Relaxed structures: Fd-3m LiZn(100) on Pmc21 AlGaN2(010) [wurtzite (10-10)]

5 cells of LiZn(100) on 6 of AlGaN2(010), with [001] along [100]; the film is strained by +3.4% and +0.5% in the plane and −2.2% along its normal. The learned potential PET-MAD placed the film on the substrate, for up to three pairs of terminations. DFT then relaxed up to 6 Å on each side of the interface, with the rest of the substrate held and the rest of the film rigid, and the same atoms of each slab alone.

The interface (48 Al, 48 Ga, 40 Li, 96 N and 40 Zn atoms), relaxed in r2SCAN+rVV10:
272
Lattice="-6.2829 0 0 -3.1415 -15.2632 0 0 0 46.08" pbc="T T F"
N -6.283 -13.299 6.984
N -3.141 -13.299 6.984
N -6.283 -8.211 6.984
N -3.141 -8.211 6.984
N -6.283 -3.123 6.984
N -3.141 -3.123 6.984
Ga -6.283 -15.093 7.197
Ga -3.142 -15.093 7.197
Ga -6.283 -10.006 7.197
Ga -3.142 -10.006 7.197
Ga -6.283 -4.918 7.197
Ga -3.142 -4.918 7.197
Al -7.853 -12.732 7.746
Al -4.711 -12.732 7.746
Al -7.853 -7.644 7.746
Al -4.711 -7.644 7.746
Al -4.711 -2.557 7.746
Al -1.57 -2.557 7.746
N -7.853 -10.841 7.852
N -4.712 -10.841 7.852
N -4.712 -5.753 7.852
N -1.57 -5.753 7.852
N -4.712 -0.666 7.852
N -1.57 -0.666 7.852
N -7.854 -13.368 9.588
N -4.713 -13.368 9.588
N -7.854 -8.281 9.588
N -4.713 -8.281 9.588
N -4.713 -3.193 9.588
N -1.571 -3.193 9.588
Al -7.854 -15.251 9.672
Al -4.712 -15.251 9.672
Al -7.854 -10.164 9.672
Al -4.712 -10.164 9.672
Al -4.712 -5.076 9.672
Al -1.571 -5.076 9.672
Ga -6.283 -12.733 10.515
Ga -3.142 -12.733 10.515
N -6.283 -10.764 10.497
N -3.142 -10.764 10.497
Ga -6.283 -7.645 10.515
Ga -3.142 -7.645 10.515
N -6.283 -5.677 10.497
N -3.142 -5.677 10.497
Ga -6.283 -2.558 10.515
Ga -3.142 -2.558 10.515
N -6.283 -0.589 10.497
N -3.142 -0.589 10.497
Ga -6.283 -15.261 12.355
Ga -3.142 -15.261 12.355
N -6.283 -13.3 12.384
N -3.142 -13.3 12.384
Ga -6.283 -10.173 12.355
Ga -3.142 -10.173 12.355
N -6.283 -8.212 12.384
N -3.142 -8.212 12.384
Ga -6.283 -5.086 12.355
Ga -3.142 -5.086 12.355
N -6.283 -3.124 12.384
N -3.142 -3.124 12.384
Al -7.854 -12.719 13.256
Al -4.712 -12.719 13.256
N -7.854 -10.831 13.293
N -4.712 -10.831 13.293
Al -4.712 -7.631 13.256
Al -1.571 -7.631 13.256
N -4.712 -5.743 13.293
N -1.571 -5.743 13.293
Al -4.712 -2.544 13.256
Al -1.571 -2.544 13.256
N -4.712 -0.655 13.293
N -1.571 -0.655 13.293
N -7.854 -13.374 15.021
N -4.712 -13.374 15.021
N -7.854 -8.287 15.021
N -4.712 -8.287 15.021
N -4.712 -3.199 15.021
N -1.571 -3.199 15.021
Al -7.854 -10.175 15.058
Al -4.712 -10.175 15.058
Al -4.712 -5.088 15.058
Al -1.571 -5.088 15.058
Al -4.712 0 15.058
Al -1.571 0 15.058
N -6.283 -10.756 15.931
N -3.142 -10.756 15.931
N -6.283 -5.668 15.931
N -3.142 -5.668 15.931
N -6.283 -0.58 15.931
N -3.142 -0.58 15.931
Ga -6.283 -12.717 15.96
Ga -3.142 -12.717 15.96
Ga -6.283 -7.629 15.96
Ga -3.142 -7.629 15.96
Ga -6.283 -2.542 15.96
Ga -3.142 -2.542 15.96
Ga -6.283 -15.261 17.79
Ga -3.142 -15.261 17.79
N -6.283 -13.3 17.819
N -3.142 -13.3 17.819
Ga -6.283 -10.173 17.79
Ga -3.142 -10.173 17.79
N -6.283 -8.212 17.819
N -3.142 -8.212 17.819
Ga -6.283 -5.086 17.79
Ga -3.142 -5.086 17.79
N -6.283 -3.124 17.819
N -3.142 -3.124 17.819
Al -7.854 -12.719 18.691
Al -4.712 -12.719 18.691
N -7.854 -10.831 18.728
N -4.712 -10.831 18.728
Al -4.712 -7.631 18.691
Al -1.571 -7.631 18.691
N -4.712 -5.743 18.728
N -1.571 -5.743 18.728
Al -4.712 -2.544 18.691
Al -1.571 -2.544 18.691
N -4.712 -0.655 18.728
N -1.571 -0.655 18.728
N -7.854 -13.374 20.456
N -4.712 -13.374 20.456
Al -7.854 -10.175 20.493
Al -4.712 -10.175 20.493
N -7.854 -8.287 20.456
N -4.712 -8.287 20.456
Al -4.712 -5.088 20.493
Al -1.571 -5.088 20.493
N -4.712 -3.199 20.456
N -1.571 -3.199 20.456
Al -4.712 0 20.493
Al -1.571 0 20.493
Ga -6.283 -12.717 21.395
Ga -3.142 -12.717 21.395
N -6.283 -10.756 21.366
N -3.142 -10.756 21.366
Ga -6.283 -7.629 21.395
Ga -3.142 -7.629 21.395
N -6.283 -5.668 21.366
N -3.142 -5.668 21.366
Ga -6.283 -2.542 21.395
Ga -3.142 -2.542 21.395
N -6.283 -0.58 21.366
N -3.142 -0.58 21.366
Ga -6.263 -15.26 23.203
N -6.266 -13.305 23.236
N -3.137 -13.303 23.25
Ga -6.274 -10.16 23.212
Ga -3.131 -10.165 23.223
Ga -6.286 -5.093 23.235
Ga -3.134 -5.093 23.231
Ga -6.275 0 23.212
N -6.299 -8.204 23.252
N -3.143 -8.207 23.26
N -6.303 -3.133 23.26
N -3.134 -3.135 23.258
Al -7.835 -12.705 24.084
Al -4.71 -12.705 24.118
N -7.833 -10.824 24.136
N -4.707 -10.824 24.127
Al -4.728 -7.62 24.114
Al -4.718 -2.542 24.09
N -4.689 -0.659 24.102
N -1.563 -0.664 24.127
Al -1.579 -7.635 24.162
N -4.704 -5.735 24.162
N -1.572 -5.736 24.189
Al -1.581 -2.552 24.168
Al -7.822 -15.242 25.845
N -7.817 -13.369 25.831
N -4.745 -3.198 25.845
Al -4.665 -15.249 25.876
N -4.719 -13.364 25.895
Al -7.806 -10.254 25.936
Al -4.703 -10.195 25.902
N -7.878 -8.338 25.948
N -4.773 -8.308 25.856
Al -4.718 -5.086 25.942
Al -1.548 -5.112 25.984
N -1.609 -3.193 26.026
N -6.238 -0.515 26.702
N -3.113 -0.539 26.745
Ga -3.104 -12.761 26.787
N -3.129 -10.774 26.775
Ga -3.226 -7.686 26.835
N -6.263 -5.692 26.823
N -3.138 -5.718 26.846
Ga -6.261 -2.417 26.836
Ga -6.314 -12.737 26.876
N -6.224 -10.797 26.858
Ga -6.324 -7.635 26.899
Ga -3.268 -2.462 26.856
Li -4.579 -11.269 28.157
Li -2.241 -9.643 28.3
Li -4.973 -5.913 28.37
Li -5.252 -0.093 28.369
Li -1.701 -3.499 28.498
Zn -2.279 -0.171 28.534
Zn -2.209 -6.087 28.676
Zn -4.848 -8.752 28.817
Zn -4.928 -3.082 28.913
Zn -8.373 -12.38 29.013
Li -6.489 -10.72 29.847
Li -3.805 -13.795 29.897
Zn -6.492 -13.637 29.897
Zn -6.766 -7.67 29.866
Zn -0.427 -1.658 30.026
Li -3.204 -7.772 30.23
Li -6.555 -4.728 30.209
Li -3.308 -1.748 30.189
Zn -3.483 -4.577 30.309
Zn -3.478 -10.642 30.369
Zn -5.029 -0.025 31.292
Li -1.921 -0.048 31.449
Zn -5.016 -6.279 31.493
Li -8.082 -12.263 31.581
Zn -5.059 -12.236 31.61
Zn -7.987 -9.283 31.601
Li -5.154 -9.158 31.566
Li -1.817 -6.147 31.559
Zn -1.796 -3.172 31.676
Li -5.089 -3.067 31.668
Li -6.6 -13.863 33.006
Zn -3.438 -13.829 32.997
Zn -3.417 -7.717 33.034
Zn -3.426 -1.568 33.04
Li -6.564 -1.49 33.036
Zn -6.546 -10.755 33.12
Li -3.433 -10.719 33.1
Li -6.585 -7.657 33.097
Zn -6.547 -4.678 33.095
Li -3.468 -4.684 33.081
Zn -8.138 -12.278 34.555
Li -4.997 -12.277 34.568
Li -8.138 -9.225 34.568
Zn -4.997 -9.226 34.555
Li -4.997 -6.172 34.568
Zn -1.855 -6.173 34.555
Zn -4.997 -3.12 34.555
Li -1.855 -3.119 34.568
Li -4.997 -0.067 34.568
Zn -1.855 -0.068 34.555
Li -3.428 -13.802 35.954
Li -6.569 -10.749 35.954
Li -3.428 -7.696 35.954
Li -6.569 -4.644 35.954
Li -3.428 -1.591 35.954
Zn -6.567 -13.802 36.053
Zn -3.425 -10.75 36.053
Zn -6.567 -7.697 36.053
Zn -3.425 -4.644 36.053
Zn -6.567 -1.592 36.053
Li -8.139 -12.276 37.426
Li -4.997 -9.224 37.426
Li -1.856 -6.171 37.426
Li -4.997 -3.118 37.426
Li -1.856 -0.066 37.426
Zn -4.999 -12.274 37.532
Zn -8.14 -9.222 37.532
Zn -4.999 -6.169 37.532
Zn -1.857 -3.116 37.532
Zn -4.999 -0.064 37.532
Zn -3.429 -13.801 38.765
Zn -6.571 -10.748 38.765
Zn -3.429 -7.696 38.765
Zn -6.571 -4.643 38.765
Zn -3.429 -1.59 38.765
Li -6.572 -13.802 39.206
Li -3.431 -10.749 39.206
Li -6.572 -7.697 39.206
Li -3.431 -4.644 39.206
Li -6.572 -1.591 39.206

The strained slab of Fd-3m LiZn(100) alone (40 Li and 40 Zn atoms), relaxed in r2SCAN+rVV10:
80
Lattice="-6.2829 0 0 -3.1415 -15.2632 0 0 0 24" pbc="T T F"
Li -4.969 -12.273 6.537
Li -8.111 -9.22 6.537
Li -4.969 -6.168 6.537
Li -1.828 -3.115 6.537
Li -4.969 -0.062 6.537
Zn -8.11 -12.273 6.978
Zn -4.968 -9.221 6.978
Zn -1.827 -6.168 6.978
Zn -4.968 -3.115 6.978
Zn -1.827 -0.063 6.978
Zn -6.539 -13.8 8.242
Zn -3.397 -10.747 8.242
Zn -6.539 -7.694 8.242
Zn -3.397 -4.642 8.242
Zn -6.539 -1.589 8.242
Li -3.398 -13.8 8.35
Li -6.539 -10.747 8.35
Li -3.398 -7.694 8.35
Li -6.539 -4.642 8.35
Li -3.398 -1.589 8.35
Zn -4.968 -12.274 9.738
Zn -8.109 -9.221 9.738
Zn -4.968 -6.168 9.738
Zn -1.826 -3.116 9.738
Zn -4.968 -0.063 9.738
Li -8.109 -12.274 9.83
Li -4.968 -9.222 9.83
Li -1.826 -6.169 9.83
Li -4.968 -3.116 9.83
Li -1.826 -0.064 9.83
Li -6.537 -13.801 11.236
Li -3.396 -10.748 11.236
Li -6.537 -7.696 11.236
Li -3.396 -4.643 11.236
Li -6.537 -1.591 11.236
Zn -3.397 -13.801 11.261
Zn -6.538 -10.748 11.261
Zn -3.397 -7.696 11.261
Zn -6.538 -4.643 11.261
Zn -3.397 -1.591 11.261
Zn -8.108 -12.276 12.728
Li -4.967 -12.275 12.741
Li -8.108 -9.222 12.741
Zn -4.967 -9.223 12.728
Li -4.967 -6.17 12.741
Zn -1.825 -6.171 12.728
Zn -4.967 -3.118 12.728
Li -1.825 -3.117 12.741
Li -4.967 -0.065 12.741
Zn -1.825 -0.066 12.728
Li -3.398 -13.8 14.127
Li -6.539 -10.747 14.127
Li -3.398 -7.694 14.127
Li -6.539 -4.642 14.127
Li -3.398 -1.589 14.127
Zn -6.537 -13.8 14.226
Zn -3.396 -10.748 14.226
Zn -6.537 -7.695 14.226
Zn -3.396 -4.642 14.226
Zn -6.537 -1.59 14.226
Li -8.109 -12.274 15.599
Li -4.968 -9.222 15.599
Li -1.826 -6.169 15.599
Li -4.968 -3.116 15.599
Li -1.826 -0.064 15.599
Zn -4.969 -12.272 15.705
Zn -8.111 -9.22 15.705
Zn -4.969 -6.167 15.705
Zn -1.828 -3.114 15.705
Zn -4.969 -0.062 15.705
Zn -3.4 -13.799 16.937
Zn -6.541 -10.746 16.937
Zn -3.4 -7.693 16.937
Zn -6.541 -4.641 16.937
Zn -3.4 -1.588 16.937
Li -6.543 -13.8 17.379
Li -3.401 -10.747 17.379
Li -6.543 -7.694 17.379
Li -3.401 -4.642 17.379
Li -6.543 -1.589 17.379
